Relaxed crystal structures

Fe2Zn5 (C2/m), relaxed in r2SCAN:
{"group": "C2/m", "cell": {"a": 11.695, "b": 2.601, "c": 6.574, "beta": 111.97}, "sites": [["Fe", "4i", 0.1443, 0, 0.4275], ["Zn", "2a", 0, 0, 0], ["Zn", "4i", 0.7192, 0, 0.1552], ["Zn", "4i", 0.4324, 0, 0.2935]]}
